Relaxed structures from a DFT study of the aqueous equilibrium [Fe(C3H3O4)(H2O)5]²⁺ ⇌ [Fe(C3H2O4)(H2O)4]⁺ + H2O + H⁺; ligand, in any protonation state: malonate

They can include metastable forms and fragments. Learned potentials proposed many of the starting structures.

A dissolved species (3 C, 1 Fe, 13 H and 9 O atoms, charge +2, sextet), relaxed in B3LYP-D4 in a continuum of water:
26
pbc="F F F"
Fe -0.549 -0.416 -1.066
O 1.228 2.084 3.739
C 0.993 1.269 2.722
O 0.05 0.492 2.711
C 2.023 1.424 1.625
C 1.797 0.436 0.503
O 0.778 0.702 -0.265
O 2.508 -0.56 0.357
H 3.022 1.292 2.062
H 1.95 2.454 1.241
O 0.818 -1.957 -1.146
O -2.063 1.001 -1.105
O -0.025 0.234 -2.959
O -1.263 -0.898 0.799
O -1.853 -1.774 -1.938
H 0.547 1.965 4.43
H 1.618 -1.658 -0.628
H 0.549 -2.824 -0.795
H -2.387 1.308 -1.97
H -2.847 0.837 -0.551
H 0.385 1.115 -3.023
H -0.69 0.179 -3.667
H -0.771 -0.462 1.545
H -1.367 -1.84 1.017
H -1.652 -2.725 -1.899
H -2.8 -1.678 -1.738

A dissolved species (3 C, 1 Fe, 11 H and 8 O atoms, charge +2, sextet), relaxed in B3LYP-D4 in a continuum of water:
23
pbc="F F F"
Fe 0.733 -0.236 0.072
O -0.37 0.044 1.583
C -1.63 0.34 1.771
O -2.148 0.323 2.878
C -2.432 0.776 0.549
C -2.114 0.072 -0.733
O -0.983 -0.324 -1.058
O -3.13 -0.08 -1.535
H -3.506 0.717 0.759
H -2.184 1.841 0.378
O 0.91 1.802 -0.254
O 0.761 -2.277 0.338
O 1.661 -0.541 -1.759
O 2.56 -0.164 1.031
H -2.858 -0.508 -2.373
H 1.637 2.113 -0.821
H 0.886 2.385 0.524
H 0.666 -2.614 1.247
H 1.475 -2.787 -0.082
H 2.595 -0.28 -1.843
H 1.209 -0.233 -2.564
H 3.115 -0.963 1.032
H 3.148 0.593 0.86

A dissolved species (3 C, 1 Fe, 13 H and 9 O atoms, charge +2, sextet), relaxed in B3LYP-D4 in a continuum of water:
26
pbc="F F F"
Fe -1.065 -0.103 -0.652
O 3.296 -0.158 2.997
C 2.488 -0.068 1.951
O 2.201 -1.035 1.261
C 2.002 1.349 1.74
C 1.14 1.483 0.505
O -0.028 0.907 0.586
O 1.529 2.071 -0.505
H 2.876 2.012 1.676
H 1.421 1.637 2.632
O 0.427 -1.515 -0.719
O -2.725 1.133 -0.704
O -0.272 1.036 -2.178
O -2.072 -1.107 0.859
O -2.001 -1.305 -2.076
H 3.599 -1.081 3.11
H 1.106 -1.402 0
H 0.177 -2.454 -0.747
H -2.871 1.647 -1.517
H -3.587 0.767 -0.44
H 0.052 0.566 -2.965
H 0.485 1.564 -1.802
H -2.502 -1.947 0.621
H -1.567 -1.274 1.674
H -1.439 -1.841 -2.663
H -2.669 -0.882 -2.643

A dissolved species (3 C, 1 Fe, 13 H and 9 O atoms, charge +2, sextet), relaxed in B3LYP-D4 in a continuum of water:
26
pbc="F F F"
Fe 0 -1.007 -0.739
O 0.347 3.932 2.076
C 0.061 2.725 1.61
O -0.73 2.547 0.696
C 0.815 1.644 2.353
C 0.432 0.257 1.893
O 0.83 -0.053 0.689
O -0.229 -0.507 2.598
H 0.624 1.762 3.429
H 1.891 1.811 2.178
O 1.372 -2.552 -0.877
O -1.465 0.431 -0.817
O 1.18 -0.054 -2.154
O -0.99 -2.16 0.651
O -1.099 -1.96 -2.23
H -0.157 4.611 1.585
H 1.913 -2.623 -1.683
H 1.057 -3.449 -0.666
H -1.242 1.246 -0.293
H -1.793 0.716 -1.687
H 0.897 -0.115 -3.083
H 1.395 0.881 -1.988
H -0.858 -1.735 1.544
H -1.944 -2.299 0.522
H -0.634 -2.608 -2.787
H -1.673 -1.442 -2.82

A dissolved species (3 C, 1 Fe, 13 H and 9 O atoms, charge +2, sextet), relaxed in B3LYP-D4 in a continuum of water:
26
pbc="F F F"
Fe 1.135 0.516 0.212
O -0.304 -0.529 0.904
C -0.878 -1.62 0.476
O -0.251 -2.555 -0.024
C -2.384 -1.638 0.606
C -3.049 -0.683 -0.36
O -4.369 -0.718 -0.257
O -2.474 0.039 -1.161
H -2.675 -1.342 1.627
H -2.776 -2.648 0.421
O 2.011 -1.217 -0.485
O 0.386 2.246 1.059
O 0.074 0.86 -1.522
O 2.356 0.372 1.881
O 2.648 1.619 -0.694
H -4.775 -0.101 -0.897
H 1.331 -1.943 -0.428
H 2.376 -1.215 -1.387
H -0.574 2.286 1.213
H 0.642 3.094 0.654
H 0.452 0.506 -2.345
H -0.864 0.533 -1.462
H 3.132 -0.211 1.814
H 2.658 1.199 2.296
H 2.606 1.77 -1.654
H 3.568 1.378 -0.488

A dissolved species (3 C, 1 Fe, 11 H and 8 O atoms, charge +2, sextet), relaxed in B3LYP-D4 in a continuum of water:
23
pbc="F F F"
Fe -0.634 -0.374 -0.193
O -0.478 0.56 1.444
C 0.456 1.26 2.034
O 0.256 1.869 3.074
C 1.845 1.245 1.407
C 1.905 1.176 -0.087
O 2.925 1.789 -0.617
O 1.089 0.569 -0.799
H 2.434 2.094 1.771
H 2.341 0.323 1.769
O 0.422 -1.993 0.538
O -1.814 1.089 -1.038
O -0.492 -1.273 -2.063
O -2.363 -1.42 0.23
H 2.94 1.678 -1.59
H 0.355 -2.182 1.49
H 0.342 -2.844 0.072
H -2.376 1.616 -0.444
H -2.358 0.853 -1.81
H -1.309 -1.618 -2.464
H -0.009 -0.805 -2.767
H -2.311 -2.387 0.325
H -3.166 -1.225 -0.283

A dissolved species (3 C, 1 Fe, 13 H and 9 O atoms, charge +2, sextet), relaxed in B3LYP-D4 in a continuum of water:
26
pbc="F F F"
Fe 0.65 1.155 -0.25
O -2.537 -3.8 1.022
C -1.779 -2.911 0.702
O -1.14 -2.138 1.583
C -1.482 -2.577 -0.752
C -0.395 -1.557 -0.912
O -0.653 -0.343 -0.747
O 0.788 -1.997 -1.176
H -1.224 -3.512 -1.266
H -2.414 -2.181 -1.184
O 2.066 0.169 -0.982
O -1.102 2.138 0.426
O 0.335 2.225 -1.988
O 1.779 2.697 0.566
O 0.758 0.306 1.68
H 1.617 2.941 1.494
H 1.087 2.333 -2.596
H -1.002 2.746 1.178
H 2.953 0.221 -0.591
H 0.134 -0.435 1.808
H 1.824 3.529 0.062
H 1.636 -0.048 1.904
H -1.861 1.568 0.638
H -0.127 3.08 -1.945
H -1.373 -2.404 2.494
H 1.461 -1.206 -1.17

A dissolved species (3 C, 1 Fe, 13 H and 9 O atoms, charge +2, sextet), relaxed in B3LYP-D4 in a continuum of water:
26
pbc="F F F"
Fe 1.162 0.416 0.18
O -0.307 -0.615 0.821
C -0.876 -1.712 0.399
O -0.241 -2.658 -0.07
C -2.383 -1.723 0.503
C -3.037 -0.735 -0.439
O -4.358 -0.783 -0.359
O -2.454 0.02 -1.203
H -2.685 -1.454 1.529
H -2.78 -2.725 0.287
O 2.037 -1.323 -0.503
O 0.441 2.132 1.096
O 0.121 0.754 -1.555
O 2.375 0.236 1.85
O 2.696 1.486 -0.735
H -4.758 -0.147 -0.984
H 1.356 -2.047 -0.448
H 2.402 -1.32 -1.404
H -0.525 2.249 1.112
H 0.822 2.982 0.816
H -0.844 0.521 -1.485
H 0.189 1.62 -1.991
H 3.217 -0.243 1.746
H 2.564 1.035 2.372
H 2.475 2.184 -1.376
H 3.39 1.847 -0.157

A dissolved species with 12 outer waters (3 C, 1 Fe, 37 H and 21 O atoms, charge +2, sextet), relaxed in B3LYP-D4 in a continuum of water:
62
pbc="F F F"
Fe 0.185 0.332 -0.262
O 0.557 2.995 4.348
C 0.869 1.91 3.693
O 0.151 0.908 3.653
C 2.22 1.962 3.011
C 2.229 1.095 1.765
O 1.369 1.441 0.863
O 2.991 0.125 1.653
H 2.973 1.605 3.73
H 2.46 3.001 2.744
O 1.789 -1.042 -0.424
O -1.411 1.601 -0.076
O 0.752 1.354 -1.9
O -0.441 -0.583 1.444
O -0.96 -0.927 -1.371
H -0.362 2.945 4.802
H 2.388 -0.801 0.335
H 1.536 -2.005 -0.329
H -1.759 1.949 -0.945
H -2.187 1.25 0.444
H 1.721 1.603 -1.986
H 0.434 1.027 -2.796
H -0.18 -0.209 2.314
H -0.654 -1.565 1.512
H -0.586 -1.663 -1.93
H -1.795 -1.262 -0.936
O -0.024 0.493 -4.267
H -0.893 0.069 -4.195
H 0.604 -0.25 -4.444
O -1.768 2.981 5.492
H -2.287 2.296 5.012
H -2.228 3.82 5.329
O 0.953 -3.572 -0.411
H 0.652 -3.541 -1.352
H 1.585 -4.304 -0.347
O 1.757 -1.582 -4.458
H 2.148 -1.93 -5.273
H 2.511 -1.343 -3.859
O 3.321 1.889 -2.207
H 3.6 0.953 -2.344
H 3.745 2.163 -1.379
O -3.442 0.592 1.352
H -4.285 1.065 1.272
H -3.188 0.652 2.309
O 0.023 -2.918 -2.862
H -0.633 -3.414 -3.376
H 0.657 -2.528 -3.518
O -2.603 0.824 3.947
H -2.866 0.062 4.487
H -1.623 0.766 3.876
O 3.536 -0.823 -2.555
H 4.337 -1.346 -2.396
H 2.951 -0.982 -1.776
O -3.12 -1.75 -0.051
H -3.926 -1.99 -0.532
H -3.347 -0.956 0.494
O -1.116 -3.1 1.373
H -0.442 -3.407 0.724
H -1.912 -2.883 0.843
O -2.237 2.54 -2.439
H -1.621 2.198 -3.108
H -3.107 2.21 -2.714

A dissolved species with 12 outer waters (3 C, 1 Fe, 35 H and 20 O atoms, charge +2, sextet), relaxed in B3LYP-D4 in a continuum of water:
59
pbc="F F F"
Fe -0.543 0.006 0.401
O -1.668 -0.305 1.971
C -2.955 -0.446 2.08
O -3.462 -1.277 2.835
C -3.825 0.49 1.258
C -3.435 0.625 -0.188
O -2.269 0.462 -0.601
O -4.386 0.95 -0.993
H -4.88 0.206 1.334
H -3.717 1.501 1.694
O -0.22 1.929 0.961
O -0.746 -2.033 -0.056
O 0.308 0.313 -1.435
O 1.257 -0.471 1.243
H -4.043 1.084 -1.98
H 0.371 2.426 0.337
H 0.161 2.054 1.897
H -1.149 -2.573 0.692
H 0.141 -2.441 -0.244
H 1.229 -0.057 -1.581
H -0.247 0.123 -2.245
H 1.597 -1.349 0.949
H 1.988 0.197 1.028
O 1.468 2.884 -0.903
H 1.491 3.752 -1.335
H 1.106 2.255 -1.555
O -1.841 -3.472 1.893
H -1.172 -3.813 2.506
H -2.374 -2.844 2.423
O -2.316 -2.398 -2.335
H -2.121 -3.269 -2.711
H -1.78 -2.344 -1.512
O 3.142 1.231 0.599
H 3.406 1.641 1.455
H 2.681 1.937 0.098
O -1.304 -0.208 -3.496
H -1.672 -1.085 -3.194
H -0.896 -0.368 -4.361
O 1.834 -2.699 -0.249
H 2.323 -3.533 -0.195
H 2.315 -2.109 -0.879
O 0.736 2.201 3.364
H 0.502 1.343 3.793
H 1.717 2.224 3.328
O 4.188 -0.304 -3.956
H 4.69 -1.099 -4.198
H 3.627 -0.126 -4.728
O 3.546 2.296 3.118
H 3.938 3.18 3.203
H 4.04 1.742 3.744
O -3.606 1.252 -3.376
H -3.426 2.186 -3.569
H -2.739 0.782 -3.487
O 2.795 -0.591 -1.633
H 3.237 -0.033 -0.966
H 3.302 -0.486 -2.477
O -0.166 -0.223 4.343
H -0.696 -0.402 3.537
H 0.515 -0.912 4.35
